Relaxed structures from a DFT study of Cr on Ga's site at the As core of the 30° Shockley partial in GaAs (F-43m)

They can include metastable forms and reference structures, such as a clean host or a free molecule. Learned potentials proposed many of the starting structures, and made any amorphous part.

The defect in the dipole's cell (As288CrGa287, charge +1, net moment 3.7 μB), relaxed in r2SCAN:
576
Lattice="21.4436 -19.6645 0.9696 20.3312 19.6645 -0.8532 0 0 16.0337" pbc="T T T"
As 12.493 9.405 -0.357
Ga 28.723 10.225 -0.29
As 17.193 6.133 -0.182
As 24.151 6.122 -0.152
Ga 19.514 6.94 -0.151
Ga 26.457 6.936 -0.205
As 19.487 9.395 -0.165
As 26.426 9.388 -0.212
Ga 14.828 10.214 -0.232
Ga 21.804 10.205 -0.16
As 14.855 12.676 -0.205
Ga 24.115 13.472 -0.155
As 21.912 2.852 -0.07
Ga 17.257 3.682 -0.115
Ga 24.218 3.67 -0.096
As 21.805 12.66 -0.125
Ga 17.186 13.487 -0.134
As 24.135 15.925 -0.079
Ga 15.21 0.417 0.047
Ga 22.025 0.399 0.047
As 17.254 15.944 -0.046
Ga 19.585 16.778 -0.021
As 12.962 -0.454 0.113
Ga 26.862 -2.86 0.24
Ga 12.985 -2.915 0.268
As 29.295 -6.941 0.407
As 10.755 -3.895 0.445
As 31.643 -3.588 0.398
Ga 10.728 -6.304 0.458
Ga 31.623 -6.071 0.499
As 8.391 -7.006 0.589
Ga 6.107 -2.934 0.677
Ga 33.998 -2.811 0.862
As 6.22 -0.488 0.851
Ga 3.976 0.421 0.998
As 41.227 -0.424 1.106
Ga 38.937 0.414 1.167
As 4.236 2.869 1.224
As 34.164 -0.369 1.287
Ga 6.61 3.624 1.332
As 6.65 6.104 1.399
Ga 34.49 3.747 1.507
As 34.528 6.189 1.538
As 9.54 -0.586 1.59
Ga 8.984 6.921 1.567
Ga 11.327 10.25 1.621
As 11.414 2.813 1.7
As 32.192 2.991 1.678
As 13.685 6.131 1.726
Ga 29.909 6.996 1.672
As 29.892 9.436 1.691
Ga 13.736 3.675 1.805
As 27.622 6.134 1.79
Ga 16.015 6.945 1.808
As 15.999 9.402 1.786
As 22.962 9.391 1.841
Ga 18.325 10.213 1.837
Ga 25.272 10.205 1.801
As 25.267 12.657 1.831
As 18.431 2.858 1.912
As 25.383 2.855 1.912
Ga 20.745 3.671 1.922
Ga 27.681 3.678 1.852
As 20.679 6.125 1.862
Ga 22.992 6.937 1.853
As 18.34 12.671 1.873
Ga 20.661 13.488 1.89
As 23.219 -0.42 2.049
As 30.043 -0.411 1.956
Ga 11.739 0.392 2.038
Ga 25.52 0.402 2.011
As 20.714 15.945 1.976
Ga 23.031 16.78 1.959
As 16.271 -0.413 2.106
Ga 18.571 0.409 2.067
As 18.733 -16.788 2.213
Ga 21.046 -15.957 2.182
As 21.044 -3.684 2.19
Ga 16.405 -2.867 2.21
Ga 23.357 -2.872 2.194
As 21.11 -13.502 2.258
Ga 16.5 -12.668 2.314
Ga 23.431 -12.685 2.271
As 16.504 -10.218 2.335
As 23.453 -10.228 2.296
Ga 18.813 -9.405 2.293
Ga 25.779 -9.417 2.341
As 18.791 -6.951 2.272
As 25.77 -6.96 2.311
Ga 14.155 -6.154 2.344
Ga 21.103 -6.138 2.259
As 14.111 -3.7 2.292
As 28.053 -3.681 2.287
Ga 30.373 -2.824 2.324
Ga 28.095 -6.138 2.382
Ga 9.548 -2.966 2.355
Ga 32.169 0.651 2.383
As 30.45 -10.265 2.491
Ga 11.876 -9.438 2.463
As 11.861 -6.995 2.485
As 32.793 -6.937 2.539
Ga 7.238 -6.188 2.61
As 7.249 -3.741 2.655
Ga 35.134 -6.152 2.757
As 35.191 -3.693 2.845
Cr 7.566 0.364 2.764
Ga 37.546 -2.891 2.935
As 2.847 -0.421 2.988
Ga 0.56 0.423 3.037
As 37.791 -0.437 3.152
Ga 35.507 0.366 3.253
As 7.793 2.776 3.375
As 35.618 2.855 3.463
Ga 10.161 3.585 3.64
As 10.162 6.073 3.606
Ga 33.38 6.99 3.561
Ga 31.085 3.846 3.691
As 31.052 6.26 3.68
Ga 12.493 6.931 3.706
As 12.493 9.406 3.654
Ga 28.737 10.227 3.715
As 14.922 2.857 3.849
As 28.843 2.859 3.844
As 17.188 6.127 3.828
Ga 26.465 6.949 3.8
As 19.491 9.397 3.843
As 26.433 9.401 3.795
Ga 14.826 10.219 3.778
Ga 21.809 10.214 3.848
As 14.846 12.684 3.807
As 21.917 2.854 3.935
Ga 17.251 3.672 3.897
Ga 24.22 3.671 3.91
As 24.159 6.125 3.854
Ga 19.511 6.94 3.859
As 21.821 12.674 3.882
Ga 17.178 13.489 3.88
Ga 24.136 13.498 3.852
As 24.192 15.962 3.928
Ga 22.06 0.402 4.043
Ga 28.914 0.378 3.981
As 17.235 15.947 3.974
Ga 19.563 16.778 3.992
As 19.764 -0.417 4.061
As 26.628 -0.423 4.059
Ga 15.039 0.411 4.074
As 22.189 -16.781 4.181
Ga 17.579 -15.963 4.233
Ga 24.521 -15.954 4.197
As 17.576 -3.688 4.211
As 24.532 -3.693 4.222
Ga 19.878 -2.869 4.183
As 12.706 -0.432 4.169
As 17.643 -13.504 4.302
As 24.588 -13.498 4.278
Ga 19.953 -12.682 4.269
Ga 26.923 -12.69 4.345
As 19.968 -10.226 4.295
Ga 15.351 -9.411 4.349
Ga 22.286 -9.411 4.295
As 15.328 -6.962 4.333
As 22.268 -6.956 4.273
Ga 17.632 -6.141 4.277
Ga 24.59 -6.147 4.299
Ga 12.931 -2.88 4.283
Ga 26.851 -2.868 4.256
As 13.051 -10.239 4.434
As 26.954 -10.227 4.359
As 29.3 -6.935 4.413
As 31.66 -3.585 4.402
Ga 29.287 -9.409 4.466
Ga 10.666 -6.124 4.468
Ga 31.63 -6.069 4.504
As 10.621 -3.639 4.461
As 8.384 -6.988 4.596
Ga 6.172 -2.834 4.703
As 6.373 -0.35 4.824
Ga 34.039 -2.847 4.855
Ga 32.254 0.647 4.866
Ga 4.055 0.439 4.982
As 41.159 -0.421 5.131
Ga 38.869 0.416 5.207
As 4.245 2.894 5.228
As 34.379 -0.433 5.282
Ga 6.602 3.714 5.304
As 6.642 6.164 5.396
Ga 34.511 3.752 5.484
As 34.538 6.191 5.545
As 32.229 2.972 5.641
Ga 8.988 6.936 5.571
Ga 11.329 10.258 5.63
As 11.388 2.795 5.728
As 13.677 6.117 5.74
Ga 29.905 7.005 5.709
As 29.891 9.442 5.709
Ga 13.725 3.655 5.823
Ga 27.672 3.683 5.83
As 27.618 6.138 5.798
Ga 16.009 6.938 5.817
As 15.997 9.397 5.792
As 22.961 9.39 5.848
Ga 18.324 10.209 5.844
Ga 25.27 10.201 5.81
As 25.258 12.653 5.844
As 18.437 2.858 5.917
As 25.376 2.855 5.921
Ga 20.749 3.671 5.928
As 20.681 6.124 5.869
Ga 22.994 6.936 5.857
As 18.343 12.667 5.877
Ga 20.662 13.488 5.893
Ga 23.032 16.787 5.948
As 16.292 -0.419 6.048
As 30.242 -0.354 5.951
Ga 18.587 0.408 6.036
Ga 25.484 0.401 6.049
As 20.717 15.946 5.973
As 23.193 -0.423 6.075
As 18.717 -16.785 6.226
Ga 21.033 -15.952 6.193
As 21.041 -3.686 6.203
Ga 16.407 -2.872 6.201
Ga 23.353 -2.874 6.206
As 21.105 -13.498 6.268
Ga 16.507 -12.666 6.32
Ga 23.426 -12.676 6.28
As 16.507 -10.217 6.346
As 23.453 -10.22 6.304
Ga 18.815 -9.404 6.304
As 18.79 -6.952 6.285
As 25.778 -6.949 6.319
Ga 14.16 -6.16 6.336
Ga 21.102 -6.14 6.271
As 14.114 -3.707 6.267
As 28.077 -3.661 6.292
Ga 30.402 -2.787 6.322
Ga 11.61 0.387 6.253
Ga 11.876 -9.439 6.433
Ga 25.781 -9.408 6.351
As 11.862 -6.996 6.418
Ga 28.107 -6.123 6.389
As 30.452 -10.254 6.498
As 32.79 -6.931 6.55
Ga 7.225 -6.196 6.617
Ga 9.519 -2.993 6.598
As 7.218 -3.75 6.69
Ga 35.13 -6.148 6.778
As 35.176 -3.688 6.881
As 2.847 -0.411 6.944
Ga 37.525 -2.877 6.957
Ga 0.565 0.428 7.008
Ga 7.314 0.451 6.961
As 9.493 -0.6 7.239
As 37.708 -0.417 7.207
Ga 35.41 0.442 7.341
As 7.753 2.863 7.324
As 35.6 2.901 7.484
Ga 10.145 3.607 7.646
As 10.154 6.086 7.615
Ga 33.374 6.993 7.565
Ga 31.088 3.726 7.677
As 31.072 6.178 7.677
Ga 12.487 6.936 7.714
As 12.494 9.409 7.661
Ga 28.722 10.228 7.721
As 28.815 2.883 7.842
As 17.195 6.134 7.835
Ga 26.458 6.937 7.81
As 26.426 9.389 7.803
Ga 14.828 10.216 7.785
As 14.855 12.677 7.812
Ga 29 0.438 7.915
As 14.949 2.854 7.855
As 21.913 2.851 7.946
Ga 17.261 3.683 7.901
Ga 24.219 3.67 7.92
As 24.151 6.123 7.864
Ga 19.515 6.942 7.866
As 19.488 9.396 7.852
Ga 21.805 10.208 7.856
As 21.805 12.664 7.891
Ga 17.186 13.488 7.883
Ga 24.115 13.481 7.861
As 24.137 15.935 7.937
As 26.7 -0.411 8.035
As 17.251 15.945 7.971
Ga 19.58 16.779 7.996
As 12.961 -0.457 8.135
As 19.722 -0.416 8.076
Ga 15.208 0.414 8.059
Ga 22.025 0.398 8.061
As 22.188 -16.778 8.184
Ga 17.578 -15.957 8.249
Ga 24.516 -15.943 8.199
As 17.561 -3.685 8.219
As 24.543 -3.685 8.228
Ga 19.866 -2.868 8.192
As 17.641 -13.5 8.314
As 24.586 -13.49 8.285
Ga 19.952 -12.68 8.281
As 19.972 -10.224 8.304
Ga 22.289 -9.408 8.306
As 15.315 -6.96 8.341
As 22.274 -6.953 8.282
Ga 17.621 -6.14 8.286
Ga 24.595 -6.141 8.307
Ga 12.985 -2.917 8.287
Ga 26.863 -2.86 8.257
Ga 26.919 -12.681 8.36
As 13.031 -10.222 8.437
As 26.951 -10.221 8.372
Ga 15.34 -9.412 8.357
As 29.296 -6.934 8.424
As 31.644 -3.585 8.415
Ga 29.286 -9.408 8.476
Ga 10.729 -6.302 8.47
Ga 31.624 -6.067 8.516
As 10.754 -3.892 8.463
As 8.39 -7 8.596
Ga 6.1 -2.894 8.724
Ga 33.999 -2.809 8.879
As 6.13 -0.423 8.892
Ga 3.895 0.45 9.003
As 41.213 -0.421 9.129
Ga 38.927 0.414 9.187
As 4.217 2.891 9.236
As 34.168 -0.367 9.306
Ga 6.581 3.694 9.314
As 6.636 6.15 9.407
Ga 34.49 3.747 9.524
As 34.529 6.189 9.554
Ga 8.982 6.933 9.584
Ga 11.328 10.255 9.639
As 11.428 2.812 9.706
As 32.192 2.992 9.695
As 13.689 6.132 9.742
Ga 29.909 6.994 9.685
As 29.892 9.433 9.701
As 9.576 -0.621 9.768
Ga 13.743 3.676 9.818
As 27.622 6.133 9.806
Ga 16.016 6.946 9.824
As 16 9.403 9.803
Ga 25.271 10.201 9.817
As 25.263 12.652 9.845
As 18.434 2.858 9.928
As 25.382 2.854 9.929
Ga 20.746 3.671 9.938
Ga 27.68 3.677 9.868
As 20.679 6.124 9.879
Ga 22.992 6.936 9.869
As 22.961 9.389 9.857
Ga 18.325 10.213 9.854
As 18.339 12.671 9.89
Ga 20.658 13.487 9.906
As 30.044 -0.41 9.973
Ga 25.519 0.401 10.027
As 20.709 15.944 9.992
Ga 23.024 16.775 9.971
As 16.28 -0.416 10.116
As 23.218 -0.421 10.065
Ga 11.762 0.395 10.07
Ga 18.576 0.408 10.08
As 18.728 -16.787 10.232
Ga 21.039 -15.953 10.201
As 21.043 -3.685 10.206
Ga 16.411 -2.87 10.224
Ga 23.357 -2.873 10.211
As 21.107 -13.499 10.278
Ga 16.501 -12.669 10.331
Ga 23.426 -12.679 10.293
As 23.451 -10.223 10.316
Ga 18.814 -9.405 10.31
As 18.791 -6.952 10.289
As 25.769 -6.954 10.331
Ga 21.104 -6.139 10.276
As 14.12 -3.708 10.304
As 28.053 -3.679 10.305
Ga 30.374 -2.823 10.342
As 16.505 -10.219 10.351
Ga 25.776 -9.41 10.364
Ga 14.159 -6.162 10.357
Ga 28.095 -6.135 10.401
Ga 9.555 -3.013 10.396
Ga 32.171 0.652 10.401
As 30.45 -10.256 10.508
Ga 11.879 -9.447 10.473
As 11.866 -7.007 10.49
As 32.794 -6.933 10.556
Ga 7.235 -6.204 10.619
As 7.251 -3.76 10.668
Ga 35.135 -6.15 10.775
Ga 7.493 0.417 10.764
As 35.191 -3.691 10.863
Ga 37.545 -2.889 10.954
As 2.822 -0.424 11.005
Ga 0.544 0.424 11.062
As 37.792 -0.436 11.177
Ga 35.508 0.367 11.275
As 7.798 2.826 11.3
As 35.617 2.856 11.482
Ga 10.172 3.588 11.634
As 10.164 6.073 11.618
Ga 33.38 6.989 11.578
Ga 31.085 3.846 11.708
As 31.051 6.261 11.696
Ga 12.492 6.932 11.721
As 12.494 9.407 11.67
Ga 28.738 10.215 11.726
As 17.189 6.127 11.844
Ga 26.464 6.945 11.816
As 26.432 9.396 11.81
Ga 14.825 10.221 11.795
As 14.847 12.684 11.824
As 14.928 2.855 11.864
As 28.842 2.859 11.861
Ga 17.253 3.672 11.912
Ga 24.22 3.669 11.927
As 24.158 6.123 11.871
Ga 19.511 6.938 11.875
As 19.489 9.395 11.86
Ga 21.806 10.209 11.865
As 21.816 12.667 11.898
Ga 17.178 13.489 11.897
Ga 24.13 13.484 11.868
As 24.181 15.942 11.94
Ga 28.914 0.378 11.998
As 21.916 2.853 11.953
As 17.236 15.946 11.992
Ga 19.564 16.776 12.01
As 19.764 -0.417 12.078
As 26.627 -0.423 12.076
Ga 15.065 0.409 12.089
Ga 22.06 0.401 12.06
As 22.184 -16.78 12.199
Ga 24.514 -15.95 12.216
As 17.578 -3.689 12.228
As 24.532 -3.692 12.241
Ga 19.88 -2.869 12.2
As 12.75 -0.443 12.178
Ga 17.578 -15.962 12.253
As 17.641 -13.504 12.322
As 24.586 -13.496 12.3
Ga 19.952 -12.682 12.29
As 19.967 -10.225 12.314
Ga 22.285 -9.41 12.316
As 15.328 -6.964 12.35
As 22.267 -6.955 12.293
Ga 17.632 -6.142 12.294
Ga 24.589 -6.146 12.321
Ga 12.947 -2.893 12.296
Ga 26.85 -2.868 12.274
Ga 26.919 -12.685 12.371
As 13.05 -10.241 12.45
As 26.953 -10.224 12.381
Ga 15.35 -9.413 12.366
As 29.3 -6.934 12.431
As 31.66 -3.584 12.42
Ga 29.287 -9.407 12.486
Ga 10.678 -6.161 12.48
Ga 31.63 -6.068 12.522
As 10.649 -3.689 12.472
As 8.388 -7.005 12.603
Ga 6.168 -2.908 12.719
As 6.401 -0.445 12.813
Ga 34.039 -2.847 12.873
Ga 32.253 0.648 12.885
Ga 4.087 0.415 12.962
As 41.164 -0.424 13.163
Ga 38.873 0.416 13.234
As 4.253 2.87 13.232
As 34.378 -0.433 13.302
Ga 6.605 3.667 13.309
As 6.651 6.13 13.402
Ga 34.51 3.753 13.503
As 34.536 6.193 13.564
Ga 8.989 6.926 13.586
Ga 11.328 10.255 13.646
As 11.39 2.788 13.733
As 32.228 2.974 13.659
Ga 29.904 7.004 13.727
As 29.89 9.441 13.727
Ga 13.723 3.653 13.833
Ga 27.672 3.682 13.847
As 13.678 6.116 13.754
As 27.617 6.138 13.815
Ga 16.008 6.937 13.832
As 15.997 9.396 13.808
Ga 25.268 10.193 13.826
As 18.436 2.858 13.935
As 25.375 2.855 13.938
Ga 20.748 3.67 13.946
As 20.68 6.123 13.886
Ga 22.992 6.932 13.874
As 22.958 9.385 13.864
Ga 18.323 10.208 13.861
As 25.256 12.642 13.86
As 18.343 12.666 13.894
Ga 20.664 13.486 13.91
As 30.241 -0.354 13.968
As 20.721 15.944 13.99
Ga 23.04 16.779 13.964
As 16.3 -0.42 14.071
As 23.191 -0.423 14.093
Ga 18.592 0.408 14.057
Ga 25.483 0.401 14.066
As 18.719 -16.786 14.245
Ga 21.036 -15.955 14.214
As 21.04 -3.686 14.222
Ga 16.411 -2.872 14.219
Ga 23.352 -2.873 14.224
Ga 11.645 0.379 14.233
As 21.106 -13.5 14.288
Ga 16.505 -12.665 14.339
Ga 23.428 -12.68 14.304
As 23.454 -10.223 14.325
Ga 18.813 -9.403 14.322
As 18.788 -6.951 14.304
As 25.779 -6.953 14.34
Ga 21.101 -6.139 14.289
As 14.12 -3.71 14.287
As 28.076 -3.662 14.31
Ga 30.401 -2.787 14.34
As 16.505 -10.216 14.365
Ga 25.782 -9.415 14.376
As 11.865 -7.005 14.442
Ga 14.161 -6.163 14.355
Ga 28.106 -6.124 14.408
As 30.452 -10.261 14.514
Ga 11.877 -9.446 14.454
As 32.79 -6.934 14.566
Ga 7.232 -6.233 14.632
Ga 9.536 -3.045 14.581
As 7.235 -3.799 14.697
Ga 35.129 -6.149 14.795
As 35.176 -3.689 14.899
Ga 7.366 0.405 14.928
Ga 37.526 -2.879 14.975
As 2.902 -0.422 14.958
Ga 0.604 0.42 15.029
As 9.543 -0.648 15.125
As 37.707 -0.418 15.227
As 7.763 2.823 15.332
Ga 35.41 0.443 15.36
As 35.6 2.901 15.502
As 10.154 6.074 15.629
Ga 33.372 6.994 15.586
Ga 10.149 3.591 15.658
Ga 31.087 3.728 15.695
As 31.071 6.18 15.696
Ga 12.485 6.931 15.729
Ga 29 0.439 15.932
As 14.942 2.855 15.873
As 28.814 2.883 15.859
As 19.722 -0.415 16.098
As 26.699 -0.411 16.052
As 22.201 -16.784 16.2
Ga 24.535 -15.965 16.218
As 17.56 -3.684 16.24
As 24.542 -3.685 16.245
Ga 19.865 -2.867 16.211
Ga 17.579 -15.957 16.267
As 17.641 -13.5 16.332
As 24.595 -13.509 16.301
Ga 19.952 -12.681 16.299
As 19.971 -10.225 16.322
Ga 22.288 -9.409 16.323
As 22.274 -6.953 16.299
Ga 17.619 -6.138 16.305
Ga 24.595 -6.141 16.324
Ga 26.934 -12.718 16.379
As 26.957 -10.247 16.391
Ga 15.338 -9.41 16.376
As 15.312 -6.958 16.363
As 13.029 -10.221 16.461
Ga 29.286 -9.416 16.492
